Relaxed structures from a DFT study of interstitial H near the interface of Si3N4 on Si(001)

They can include metastable forms and reference structures, such as a clean host or a free molecule. Learned potentials proposed many of the starting structures, and made any amorphous part.

A periodic cell (H37N144Si326, charge +1), relaxed in HSE06:
507
Lattice="11.5491 11.5491 0 -11.5491 11.5491 0 0.5542 0.4135 28.1478" pbc="T T T"
Si -4.986 8.928 0.045
H -4.234 14.095 0.021
H 7.233 14.104 -0.002
N -4.59 15.058 0.048
N 6.894 15.072 0.045
N -0.079 5.029 0.061
Si 6.57 8.973 0.051
N -5.001 10.616 0.11
N 6.53 10.66 0.123
N -0.11 16.588 0.147
H 0.164 5.99 0.262
H 0.138 17.554 0.316
N -7.429 15.399 0.379
H -4.268 18.176 0.371
N 4.055 15.493 0.468
N -7.376 11.759 0.57
N 4.144 11.774 0.584
Si -1.827 11.996 0.805
Si 9.714 12.01 0.801
Si -1.566 4.552 0.947
Si -1.806 8.467 0.96
Si -1.612 16.129 0.985
Si -1.846 20.026 0.955
Si 2.562 3.45 1.085
Si -8.989 11.525 1.231
Si 2.535 11.515 1.242
Si 2.502 15.021 1.161
Si -5.858 15.321 1.185
Si 5.659 15.351 1.214
Si 2.833 7.741 1.379
Si -5.893 11.401 1.415
Si 5.634 11.424 1.425
Si 2.825 19.274 1.351
Si -6.332 7.824 1.565
Si 5.224 7.848 1.575
Si -1.564 2.373 2.21
Si -1.574 13.925 2.21
Si 2.167 5.648 2.323
Si -1.737 6.379 2.355
Si 2.14 17.212 2.361
Si -1.774 17.955 2.382
Si -5.645 5.801 2.516
Si -1.895 10.199 2.482
Si 9.639 10.207 2.481
Si -5.657 17.34 2.512
Si -9.376 9.646 2.58
Si 2.169 9.649 2.605
Si -5.535 13.456 2.575
Si 5.997 13.472 2.583
Si -9.258 13.373 2.681
Si 2.271 13.354 2.708
Si -5.817 9.671 2.937
Si 5.732 9.691 2.948
Si 0.219 6.045 3.688
Si -3.498 13.707 3.727
Si 8.049 13.715 3.721
Si 0.19 17.605 3.707
Si 0.223 2.153 3.775
Si -3.645 6.048 3.76
Si 0.108 9.884 3.784
Si 0.205 13.702 3.788
Si -3.668 17.602 3.777
Si 0.106 21.435 3.767
Si 3.979 5.77 3.888
Si 3.983 17.32 3.895
Si -3.707 9.848 3.953
Si 7.84 9.859 3.962
Si -7.389 13.481 4.046
Si 4.151 13.479 4.062
Si -7.698 9.738 4.221
Si 3.855 9.745 4.236
Si -3.608 4.08 5.115
Si 0.195 4.107 5.107
Si 0.183 7.916 5.138
Si -3.612 15.627 5.119
Si 0.185 15.66 5.116
Si 0.175 19.479 5.144
Si 0.178 0.229 5.188
Si -3.678 7.882 5.235
Si 7.859 7.891 5.245
Si -3.642 11.818 5.228
Si 0.169 11.78 5.2
Si 7.906 11.828 5.231
Si 3.962 7.702 5.318
Si -7.491 15.473 5.3
Si 4.052 15.476 5.307
Si 3.96 19.251 5.318
Si -7.534 11.676 5.49
Si 4.014 11.678 5.508
Si -1.711 4.058 6.514
Si -1.717 15.609 6.522
Si 2.073 4.031 6.561
Si -5.606 7.838 6.594
Si 2.033 7.845 6.613
Si 5.938 7.841 6.603
Si -1.726 7.852 6.551
Si -1.733 11.728 6.607
Si 9.823 11.734 6.6
Si -5.521 15.58 6.561
Si 2.067 15.583 6.566
Si 6.028 15.582 6.559
Si -1.733 19.409 6.555
Si 2.03 19.398 6.613
Si -5.528 11.735 6.683
Si 6.024 11.74 6.692
Si -9.527 11.754 6.685
Si 2.018 11.756 6.694
Si -1.731 2.152 7.919
Si -1.732 5.945 7.938
Si -1.736 13.701 7.921
Si -1.734 17.5 7.941
Si 2.045 2.154 7.985
Si -5.577 5.932 7.958
Si 2.061 5.931 7.96
Si 5.972 5.932 7.961
Si -9.476 9.77 7.974
Si -5.571 9.755 7.971
Si -1.735 9.764 7.951
Si 2.072 9.768 7.974
Si 5.975 9.759 7.978
Si 9.811 9.771 7.951
Si -5.567 13.696 7.98
Si 2.041 13.707 7.991
Si 5.982 13.701 7.984
Si 2.057 17.484 7.962
Si 0.143 2.151 9.348
Si -3.66 5.947 9.312
Si 0.167 5.93 9.338
Si 4.013 5.957 9.287
Si -3.66 9.737 9.338
Si 7.888 9.741 9.341
Si -7.525 9.773 9.304
Si 4.021 9.777 9.308
Si -7.536 13.703 9.294
Si -3.639 13.701 9.319
Si 4.01 13.707 9.297
Si 7.913 13.702 9.318
Si -3.66 17.499 9.316
Si 0.165 17.483 9.34
Si 4.012 17.507 9.286
Si 0.173 9.742 9.352
Si 0.138 13.701 9.351
Si 0.172 21.295 9.351
Si -7.53 11.733 10.593
Si -3.657 11.732 10.602
Si 0.167 11.724 10.624
Si 4.013 11.738 10.598
Si 7.888 11.734 10.603
Si 11.717 11.725 10.625
Si -3.672 4.066 10.717
Si 0.168 4.059 10.742
Si 4.001 4.07 10.681
Si -3.679 7.818 10.74
Si 0.179 7.815 10.748
Si 4.015 7.848 10.7
Si 7.87 7.821 10.743
Si -3.67 15.616 10.718
Si 0.165 15.611 10.744
Si 3.996 15.621 10.684
Si 0.179 19.369 10.75
Si 4.015 19.395 10.701
Si -5.598 11.769 11.92
Si 5.945 11.774 11.923
Si -1.749 11.671 11.963
Si 9.796 11.672 11.962
Si -9.444 11.752 11.954
Si 2.098 11.758 11.959
Si -5.635 15.633 12.046
Si 5.91 15.632 12.046
Si -1.753 4.07 12.088
Si 2.113 4.077 12.095
Si -5.633 7.827 12.102
Si -1.754 7.782 12.105
Si 2.119 7.83 12.123
Si 5.915 7.832 12.104
Si -1.753 15.62 12.093
Si 2.106 15.629 12.1
Si -1.754 19.333 12.109
Si 2.119 19.38 12.126
Si -5.574 9.869 13.279
Si 2.069 9.859 13.328
Si 5.968 9.875 13.282
Si -1.74 13.605 13.266
Si 9.8 13.606 13.262
Si -5.665 13.671 13.312
Si 5.872 13.674 13.319
Si 2.076 21.407 13.332
Si 2.148 2.099 13.351
Si -1.757 9.758 13.35
Si 9.792 9.761 13.351
Si 2.135 13.654 13.362
Si -1.752 5.915 13.589
Si 2.14 5.926 13.601
Si 5.877 5.913 13.562
Si -1.751 17.466 13.595
Si 2.132 17.477 13.607
Si 5.873 17.458 13.563
Si -3.691 13.562 14.524
Si 7.847 13.568 14.526
Si 0.174 2.022 14.582
Si -7.501 10.023 14.577
Si 4.033 10.031 14.575
Si 0.169 13.581 14.609
Si -3.687 9.735 14.676
Si 7.859 9.743 14.674
Si 0.152 9.783 14.709
Si 0.155 21.329 14.708
Si -7.521 13.734 14.789
Si 4.012 13.738 14.8
Si -3.743 5.838 14.916
Si -3.741 17.394 14.919
Si 0.208 5.921 14.978
Si 0.203 17.472 14.994
Si 4.022 5.918 15.118
Si 4.014 17.467 15.119
Si -3.7 11.715 15.925
Si 7.838 11.722 15.923
Si -7.443 8.216 15.972
Si 4.098 8.223 15.966
Si 0.083 11.726 16.025
Si 11.643 11.728 16.01
Si 0.158 3.787 16.086
Si -3.788 7.86 16.14
Si 7.766 7.871 16.139
Si -7.526 11.829 16.14
Si 3.99 11.833 16.147
Si -3.677 15.282 16.068
Si 0.149 15.343 16.125
Si 7.848 15.284 16.078
Si 0.279 7.979 16.233
Si 0.277 19.531 16.243
Si -7.545 15.336 16.577
Si 3.973 15.344 16.587
H -1.943 9.801 17.142
H 9.611 9.817 17.118
Si -1.765 3.147 17.272
Si -1.815 8.306 17.289
Si -1.87 12.229 17.288
Si 9.683 12.232 17.267
Si -1.774 14.703 17.312
Si -1.817 19.875 17.301
Si 5.894 8.528 17.443
Si 2.331 8.688 17.389
Si -5.504 11.684 17.406
Si 6.016 11.697 17.389
Si -9.559 11.786 17.39
Si 1.958 11.793 17.428
Si 2.341 20.228 17.392
Si -5.653 8.516 17.458
Si -5.341 14.721 17.64
Si 6.151 14.754 17.647
Si 1.802 3.304 17.713
Si 1.774 14.844 17.768
N -5.465 10.111 18.178
N 6.074 10.124 18.167
N -9.445 10.246 18.25
N 2.086 10.246 18.273
N 1.626 1.64 18.468
N 2.743 7.438 18.535
N -5.2 13.072 18.484
N 6.264 13.094 18.462
N 1.552 13.185 18.525
N 2.753 18.983 18.55
N -5.91 7.359 18.731
N 5.631 7.353 18.694
H -5.2 6.635 18.776
H 6.372 6.667 18.788
N -1.758 3.976 18.87
N 1.311 4.522 18.915
H 0.016 7.197 18.891
H -4.73 10.063 18.891
H 6.822 10.087 18.869
N -1.78 15.522 18.917
N -4.875 15.821 18.944
N 6.637 15.87 18.948
H 0.027 18.751 18.895
N 1.306 16.031 19.003
N 3.982 5.077 19.368
Si 4.157 6.814 19.359
Si -1.648 11.126 19.399
Si 9.936 11.17 19.383
N 4.001 16.649 19.44
Si 4.163 18.382 19.405
N -0.417 21.447 19.433
Si 1.34 7.33 19.532
N -0.433 9.878 19.453
Si 1.344 18.898 19.546
Si -1.722 8.68 19.596
Si -1.734 20.287 19.606
Si -3.335 4.045 19.67
Si -0.23 4.23 19.742
Si 1.225 10.143 19.797
Si -3.329 15.598 19.767
Si -0.263 15.792 19.795
Si 1.246 21.705 19.782
Si 0.796 1.367 20.033
N -2.814 10.024 20.105
N 8.751 10.104 20.108
Si 0.699 12.913 20.088
Si -6.214 15.806 20.099
Si 2.45 4.88 20.231
N 10.686 12.424 20.212
Si -5.108 13.24 20.246
Si 6.397 13.241 20.217
Si 5.357 15.849 20.187
N -0.962 12.381 20.302
Si 2.46 16.46 20.271
H -1.582 13.182 20.354
H 10.071 13.202 20.411
N 0.52 2.924 20.646
N 1.611 8.724 20.562
N 7.814 14.156 20.621
N 1.632 20.294 20.554
N -6.46 14.222 20.679
N 5.083 14.256 20.701
N 0.348 14.455 20.726
N 1.737 6.322 20.805
N -9.942 11.539 20.797
N 1.539 11.534 20.825
N -3.752 14.208 20.778
N 1.735 17.896 20.824
H -7.535 10.245 20.883
H 3.969 10.177 20.929
N -2.231 7.729 20.984
H 6.136 8.702 21.035
N -2.262 19.352 20.985
N -3.165 5.027 21.085
N 4.147 7.173 21.127
H -5.432 8.612 21.101
N -3.177 16.638 21.13
N 4.15 18.722 21.181
N -0.6 5.05 21.254
N -0.629 16.669 21.282
H -5.02 17.339 21.4
Si 2.579 7.707 21.513
N -5.541 12.097 21.514
N 5.972 12.129 21.515
N -5.772 16.672 21.493
Si 2.576 19.283 21.532
Si -3.194 9.159 21.57
Si 8.353 9.26 21.591
H 6.518 17.317 21.61
Si -1.955 6.112 21.673
N 6.625 9.259 21.732
N 5.765 16.645 21.665
Si -1.987 17.753 21.688
N 3.11 4.362 21.763
N -4.913 9.197 21.754
N 3.069 15.931 21.818
N -7.547 10.393 21.892
N 3.975 10.415 21.92
Si -0.282 3.48 22.034
Si 8.311 15.115 21.993
Si 4.311 5.693 22.109
Si -6.662 13.321 22.143
Si -0.38 15.143 22.109
Si -8.891 11.469 22.224
Si 2.628 11.49 22.214
Si 4.866 13.355 22.16
Si -3.458 15.274 22.181
Si 4.274 17.255 22.208
Si -5.835 10.56 22.294
Si 5.697 10.599 22.301
N -1.747 2.765 22.375
H 0.078 8.568 22.377
N -8.364 13.113 22.366
N 3.142 13.136 22.368
H 0.09 20.33 22.461
H -0.591 11.548 22.746
N -1.903 14.62 22.677
Si 2.539 3.111 22.817
H 11.017 11.585 22.815
Si 2.474 14.671 22.834
N -0.22 19.565 23.045
N -0.187 7.895 23.084
N 2.47 8.077 23.109
N 2.423 19.627 23.123
N 0.859 3.067 23.201
N -2.532 9.462 23.209
N 8.975 9.588 23.216
N 0.779 14.616 23.233
N -2.264 6.38 23.409
N -2.263 18.066 23.422
N -0.792 11.806 23.718
N 8.009 15.338 23.704
N -4.156 15.886 23.653
N 4.467 5.8 23.812
Si -1.69 8.002 23.828
N -9.454 10.844 23.796
N 2.016 10.834 23.771
N 10.891 11.55 23.824
N -3.29 12.397 23.809
Si -1.878 13.347 23.793
N -6.066 13.574 23.802
N 5.418 13.586 23.819
Si -1.706 19.712 23.817
Si 1.187 7.393 23.947
N 8.227 12.511 23.88
Si 9.137 13.964 23.908
N 4.21 17.491 23.914
Si 1.106 18.999 23.942
N -5.454 10.802 24.003
N 6.048 10.837 24.009
N 1.557 5.777 24.073
N 1.343 17.355 24.126
H 4.502 7.965 24.212
Si -2.446 10.921 24.173
Si 9.229 11.099 24.195
H 4.429 19.48 24.237
Si 2.676 9.259 24.306
Si 2.67 20.809 24.316
N 3.156 3.5 24.353
Si -4.929 12.419 24.429
N 3.039 15.076 24.388
Si -5.575 16.654 24.436
H 0.832 5.212 24.513
Si -3.155 5.297 24.482
Si 6.586 12.448 24.451
Si -3.152 17.066 24.518
H 0.592 16.873 24.612
Si 3.044 5.189 24.695
N -7.242 8.832 24.686
N 4.308 8.809 24.746
Si 0.481 2.766 24.822
Si 0.814 11.607 24.773
Si 2.82 16.763 24.757
Si 0.807 23.107 24.771
N -4.502 6.27 24.896
Si 0.522 14.35 24.894
Si 5.486 17.187 25.016
N -4.555 17.909 25.022
N -1.223 2.546 25.056
N -1.17 13.956 25.15
Si -7.035 14.313 25.082
Si 4.448 14.347 25.072
N 1.431 8.441 25.323
Si -5.973 9.754 25.289
Si 5.567 9.796 25.308
N 1.406 20.008 25.327
N 1.33 1.501 25.516
N -1.435 8.367 25.542
N 1.36 13.049 25.527
N -1.448 19.984 25.544
N -6.198 15.697 25.734
N -2.754 10.767 25.849
N 5.219 15.69 25.782
N 0.452 4.126 25.863
N 8.791 10.832 25.859
N -2.411 4.883 26.009
N 0.38 15.661 25.952
N -2.414 16.443 25.956
N 0.282 10.737 26.081
N 0.349 22.291 26.148
Si -1.185 3.754 26.237
Si 0.118 9.044 26.229
N -4.937 12.538 26.167
N 6.577 12.566 26.192
Si -1.272 15.239 26.223
N -4.556 8.805 26.287
N 6.945 8.871 26.309
N -7.582 13.262 26.315
N 3.941 13.298 26.336
Si 0.111 20.617 26.259
N 2.933 5.332 26.431
Si -2.726 9.157 26.371
Si 8.806 9.218 26.37
Si -4.775 7.044 26.453
Si 6.679 7.11 26.492
N -6.773 10.565 26.521
N 4.718 10.608 26.511
N 2.813 16.888 26.497
N 5.191 18.061 26.564
H 4.357 7.306 26.738
Si -9.212 13.266 26.927
Si 4.554 5.059 27.005
N 5.12 6.695 26.998
H -7.486 10.028 26.994
H 4.02 10.074 27.008
Si -3.539 11.905 27.034
Si 8.002 11.942 27.037
Si -6.474 12.161 27.005
Si 5.05 12.193 27.017
Si 2.336 13.273 26.97
Si 1.5 4.598 27.109
Si 4.441 16.607 27.074
Si 1.424 16.138 27.197
H -1.206 3.249 27.614
H -1.41 14.8 27.609
Si -2.917 16.644 27.646
N -3.742 18.12 27.63
Si -2.937 5.07 27.681
N -3.748 6.561 27.694
Si 0.43 11.091 27.789
Si 0.452 22.641 27.827
N 2.116 3.197 27.89
N -2.496 12.828 27.891
N 9.042 12.878 27.898
N 0.052 9.277 27.982
N -9.501 11.897 27.99
N 2.029 11.875 27.983
N 2.071 14.736 27.954
N 0.046 20.819 28.02
H -3.182 7.292 28.108
H 2.987 8.374 28.105
N -2.699 8.976 28.073
N 8.833 9.024 28.069
H 3.006 19.864 28.066
